Relaxed crystal structures

NbS2 (P63/mmc), relaxed in optB86b-vdW:
{"group": "P6_3/mmc", "cell": {"a": 3.325, "c": 11.864}, "sites": [["Nb", "2b", 0, 0, 0.25], ["S", "4f", "1/3", "2/3", 0.1179]]}

TaNbS (P4/nmm), relaxed in optB86b-vdW:
{"group": "P4/nmm", "origin": 2, "cell": {"a": 3.324, "c": 9.123}, "sites": [["Ta", "2c", 0.25, 0.25, 0.0854], ["Nb", "2c", 0.25, 0.25, 0.7235], ["S", "2c", 0.25, 0.25, 0.3789]]}

Nb2CS2 (P-3m1), relaxed in optB86b-vdW:
{"group": "P-3m1", "cell": {"a": 3.268, "c": 8.616}, "sites": [["C", "1a", 0, 0, 0], ["Nb", "2d", "1/3", "2/3", 0.1383], ["S", "2d", "1/3", "2/3", 0.6715]]}

NbSeS (P63mc), relaxed in optB86b-vdW:
{"group": "P6_3mc", "cell": {"a": 3.388, "c": 12.239}, "sites": [["Nb", "2a", 0, 0, 0.25], ["S", "2b", "1/3", "2/3", 0.1265], ["Se", "2b", "1/3", "2/3", 0.3917]]}

TiNb2S6 (Cm), relaxed in optB86b-vdW:
{"group": "Cm", "cell": {"a": 5.764, "b": 9.983, "c": 6.336, "beta": 107.68}, "sites": [["Ti", "2a", 0, 0, 0], ["Nb", "4b", 0.0002, 0.3334, 0.0007], ["S", "2a", 0.7544, 0, 0.2563], ["S", "4b", 0.7511, 0.3344, 0.2564], ["S", "2a", 0.5828, 0, 0.7431], ["S", "4b", 0.5799, 0.3342, 0.7431]]}

NbSe2 (P63/mmc), relaxed in optB86b-vdW:
{"group": "P6_3/mmc", "cell": {"a": 3.453, "c": 12.507}, "sites": [["Nb", "2b", 0, 0, 0.25], ["Se", "4f", "1/3", "2/3", 0.1157]]}

NbSeS (R3m), relaxed in optB86b-vdW:
{"group": "R3m", "cell": {"a": 3.385, "c": 18.747}, "sites": [["Nb", "3a", 0, 0, 0], ["Se", "3a", 0, 0, 0.2408], ["S", "3a", 0, 0, 0.4143]]}

Nb2Se3S (P3m1), relaxed in optB86b-vdW:
{"group": "P3m1", "cell": {"a": 3.417, "c": 12.386}, "sites": [["Nb", "1a", 0, 0, 0], ["Nb", "1a", 0, 0, 0.5143], ["S", "1b", "1/3", "2/3", 0.8787], ["Se", "1b", "1/3", "2/3", 0.1389], ["Se", "1c", "2/3", "1/3", 0.3774], ["Se", "1c", "2/3", "1/3", 0.6515]]}

NbSeS (P-6m2), relaxed in optB86b-vdW:
{"group": "P-6m2", "cell": {"a": 3.388, "c": 12.146}, "sites": [["Nb", "1a", 0, 0, 0], ["Nb", "1b", 0, 0, 0.5], ["S", "2h", "1/3", "2/3", 0.1269], ["Se", "2i", "2/3", "1/3", 0.3596]]}

Nb2Se3S (P3m1), relaxed in optB86b-vdW:
{"group": "P3m1", "cell": {"a": 3.417, "c": 12.755}, "sites": [["Nb", "1a", 0, 0, 0], ["Nb", "1b", "1/3", "2/3", 0.5121], ["S", "1b", "1/3", "2/3", 0.8824], ["Se", "1b", "1/3", "2/3", 0.1353], ["Se", "1a", 0, 0, 0.3791], ["Se", "1a", 0, 0, 0.6453]]}

NbS2 (P63/mmc), relaxed in optB86b-vdW:
{"group": "P6_3/mmc", "cell": {"a": 3.324, "c": 12.25}, "sites": [["Nb", "2c", "1/3", "2/3", 0.25], ["S", "4f", "1/3", "2/3", 0.6219]]}

Nb2Se3S (P3m1), relaxed in r2SCAN+D4:
{"group": "P3m1", "cell": {"a": 3.443, "c": 12.945}, "sites": [["Nb", "1a", 0, 0, 0], ["Nb", "1b", "1/3", "2/3", 0.5121], ["S", "1b", "1/3", "2/3", 0.8847], ["Se", "1b", "1/3", "2/3", 0.1318], ["Se", "1a", 0, 0, 0.3824], ["Se", "1a", 0, 0, 0.6416]]}

NbS2 (P63/mmc), relaxed in r2SCAN+D4:
{"group": "P6_3/mmc", "cell": {"a": 3.348, "c": 12.211}, "sites": [["Nb", "2b", 0, 0, 0.25], ["S", "4f", "1/3", "2/3", 0.1228]]}

Nb2Se3S (P3m1), relaxed in LDA:
{"group": "P3m1", "cell": {"a": 3.366, "c": 12.36}, "sites": [["Nb", "1a", 0, 0, 0], ["Nb", "1b", "1/3", "2/3", 0.5119], ["S", "1b", "1/3", "2/3", 0.8798], ["Se", "1b", "1/3", "2/3", 0.1376], ["Se", "1a", 0, 0, 0.3763], ["Se", "1a", 0, 0, 0.6475]]}

NbSe2 (P63/mmc), relaxed in optB86b-vdW:
{"group": "P6_3/mmc", "cell": {"a": 3.45, "c": 12.877}, "sites": [["Nb", "2c", "1/3", "2/3", 0.25], ["Se", "4f", "1/3", "2/3", 0.6193]]}

TaS2 (P63/mmc), relaxed in optB86b-vdW:
{"group": "P6_3/mmc", "cell": {"a": 3.316, "c": 12.053}, "sites": [["Ta", "2b", 0, 0, 0.25], ["S", "4f", "1/3", "2/3", 0.1199]]}

Nb2Se3S (R3m), relaxed in optB86b-vdW:
{"group": "R3m", "cell": {"a": 3.417, "c": 37.628}, "sites": [["Nb", "3a", 0, 0, 0], ["Nb", "3a", 0, 0, 0.1597], ["Se", "3a", 0, 0, 0.2874], ["Se", "3a", 0, 0, 0.7814], ["Se", "3a", 0, 0, 0.8715], ["S", "3a", 0, 0, 0.3731]]}
